Relaxed crystal structures

NaBaYWO6 (F-43m), relaxed in HSE06:
{"group": "F-43m", "cell": {"a": 8.281}, "sites": [["Na", "4a", 0, 0, 0], ["Ba", "4b", 0.5, 0.5, 0.5], ["Y", "4c", 0.25, 0.25, 0.25], ["W", "4d", 0.75, 0.75, 0.75], ["O", "24g", 0.5189, 0.25, 0.25]]}

Ba2ZnWO6 (Fm-3m), relaxed in HSE06:
{"group": "Fm-3m", "cell": {"a": 8.123}, "sites": [["Ba", "8c", 0.25, 0.25, 0.25], ["Zn", "4b", 0.5, 0.5, 0.5], ["W", "4a", 0, 0, 0], ["O", "24e", 0.2361, 0, 0]]}

Ba2CdWO6 (Fm-3m), relaxed in HSE06:
{"group": "Fm-3m", "cell": {"a": 8.353}, "sites": [["Ba", "8c", 0.25, 0.25, 0.25], ["Cd", "4b", 0.5, 0.5, 0.5], ["W", "4a", 0, 0, 0], ["O", "24e", 0.2288, 0, 0]]}

Ba2CdWO6 (I4/m), relaxed in HSE06:
{"group": "I4/m", "cell": {"a": 5.89, "c": 8.393}, "sites": [["Ba", "4d", 0, 0.5, 0.25], ["Cd", "2b", 0, 0, 0.5], ["W", "2a", 0, 0, 0], ["O", "4e", 0, 0, 0.2281], ["O", "8h", 0.2562, 0.1999, 0]]}

Ba2CdWO6 (R-3), relaxed in HSE06:
{"group": "R-3", "cell": {"a": 5.916, "c": 14.415}, "sites": [["Ba", "6c", 0, 0, 0.2499], ["Cd", "3b", 0, 0, 0.5], ["W", "3a", 0, 0, 0], ["O", "18f", 0.1831, 0.3034, 0.0764]]}

LiLuZnWO6 (R3), relaxed in r2SCAN:
{"group": "R3", "cell": {"a": 5.283, "c": 14.166}, "sites": [["W", "3a", 0, 0, 0], ["Zn", "3a", 0, 0, 0.2612], ["Lu", "3a", 0, 0, 0.4988], ["Li", "3a", 0, 0, 0.792], ["O", "9b", 0.0289, 0.317, 0.0634], ["O", "9b", 0.6202, 0.9541, 0.571]]}

LiLuCdWO6 (R3), relaxed in r2SCAN:
{"group": "R3", "cell": {"a": 5.482, "c": 14.069}, "sites": [["W", "3a", 0, 0, 0], ["Cd", "3a", 0, 0, 0.2591], ["Lu", "3a", 0, 0, 0.4981], ["Li", "3a", 0, 0, 0.7981], ["O", "9b", 0.0479, 0.3142, 0.0647], ["O", "9b", 0.6242, 0.923, 0.5709]]}

BaSrZnWO6 (I-4), relaxed in HSE06:
{"group": "I-4", "cell": {"a": 5.673, "c": 8.065}, "sites": [["Ba", "2c", 0, 0.5, 0.25], ["Sr", "2d", 0, 0.5, 0.75], ["Zn", "2b", 0, 0, 0.5], ["W", "2a", 0, 0, 0], ["O", "4e", 0, 0, 0.2373], ["O", "8g", 0.2576, 0.2173, 0.0057]]}

Ba2CdWO6 (C2/m), relaxed in HSE06:
{"group": "I2/m", "cell": {"a": 5.924, "b": 5.897, "c": 8.332, "beta": 89.9}, "sites": [["Ba", "4i", 0.5012, 0, 0.2501], ["Cd", "2c", 0, 0, 0.5], ["W", "2a", 0, 0, 0], ["O", "4i", 0.0392, 0, 0.2279], ["O", "8j", 0.2272, 0.2291, -0.0202]]}

LiLuMgWO6 (R3), relaxed in r2SCAN:
{"group": "R3", "cell": {"a": 5.225, "c": 14.342}, "sites": [["W", "3a", 0, 0, 0], ["Mg", "3a", 0, 0, 0.298], ["Lu", "3a", 0, 0, 0.5094], ["Li", "3a", 0, 0, 0.7956], ["O", "9b", 0.0426, 0.3298, 0.0646], ["O", "9b", 0.6189, 0.961, 0.5768]]}

LiBaLaWO6 (I-4), relaxed in r2SCAN:
{"group": "I-4", "cell": {"a": 5.627, "c": 8.174}, "sites": [["Ba", "2c", 0, 0.5, 0.25], ["La", "2d", 0, 0.5, 0.75], ["Li", "2b", 0, 0, 0.5], ["W", "2a", 0, 0, 0], ["O", "4e", 0, 0, 0.2361], ["O", "8g", 0.2857, 0.1845, 0.0193]]}

LiBaLaWO6 (R3), relaxed in r2SCAN:
{"group": "R3", "cell": {"a": 5.697, "c": 13.874}, "sites": [["W", "3a", 0, 0, 0], ["Ba", "3a", 0, 0, 0.25], ["Li", "3a", 0, 0, 0.5008], ["La", "3a", 0, 0, 0.7434], ["O", "9b", 0.2302, 0.3079, 0.0826], ["O", "9b", 0.8061, 0.6823, 0.9243]]}

LiLuZnWO6 (R3), relaxed in HSE06:
{"group": "R3", "cell": {"a": 5.291, "c": 14.206}, "sites": [["W", "3a", 0, 0, 0], ["Zn", "3a", 0, 0, 0.2616], ["Lu", "3a", 0, 0, 0.4992], ["Li", "3a", 0, 0, 0.7941], ["O", "9b", 0.031, 0.3155, 0.0629], ["O", "9b", 0.6189, 0.9528, 0.5712]]}

LiBaLaWO6 (I-4), relaxed in HSE06:
{"group": "I-4", "cell": {"a": 5.628, "c": 8.159}, "sites": [["Ba", "2c", 0, 0.5, 0.25], ["La", "2d", 0, 0.5, 0.75], ["Li", "2b", 0, 0, 0.5], ["W", "2a", 0, 0, 0], ["O", "4e", 0, 0, 0.2354], ["O", "8g", 0.286, 0.1809, 0.0198]]}

LiBaLaWO6 (P1), relaxed in HSE06:
{"group": "P1", "cell": {"a": 5.677, "b": 5.678, "c": 5.671, "alpha": 119.45, "beta": 119.62, "gamma": 90.41}, "sites": [["Li", "1a", 0, 0, 0], ["Ba", "1a", 0.2477, 0.7393, 0.4992], ["La", "1a", 0.7343, 0.2538, 0.5019], ["W", "1a", 0.501, 0.4869, 0.0008], ["O", "1a", 0.2042, 0.6492, 0.9597], ["O", "1a", 0.3054, 0.2724, 0.53], ["O", "1a", 0.3093, 0.2062, 0.9942], ["O", "1a", 0.7197, 0.811, 0.0833], ["O", "1a", 0.726, 0.6815, 0.4726], ["O", "1a", 0.7707, 0.2883, 0.9693]]}

LiBaLaWO6 (P21), relaxed in HSE06:
{"group": "P2_1", "cell": {"a": 5.637, "b": 5.655, "c": 8.326, "beta": 89.58}, "sites": [["La", "2a", 0.2568, 0.76, -0.0021], ["Ba", "2a", 0.2418, 0.7078, 0.4975], ["W", "2a", 0.2409, 0.2215, 0.2406], ["Li", "2a", 0.2362, 0.2345, 0.781], ["O", "2a", 0.1678, 0.2, 0.0091], ["O", "2a", 0.2978, 0.2251, 0.461], ["O", "2a", 0.4511, 0.4808, 0.1913], ["O", "2a", 0.5092, 0.0135, 0.1915], ["O", "2a", 0.9796, 0.4245, 0.2595], ["O", "2a", 0.0477, 0.948, 0.261]]}

LiBaLaWO6 (C2/c), relaxed in HSE06:
{"group": "C2/c", "cell": {"a": 8.127, "b": 8.002, "c": 7.977, "beta": 90}, "sites": [["Li", "4c", 0.25, 0.25, 0], ["Ba", "4e", 0, 0.0099, 0.25], ["La", "4e", 0, 0.5157, 0.25], ["W", "4d", 0.25, 0.25, 0.5], ["O", "8f", 0.0185, 0.2865, 0.4561], ["O", "8f", 0.2041, 0.2636, 0.7354], ["O", "8f", 0.2298, 0.0142, 0.5043]]}
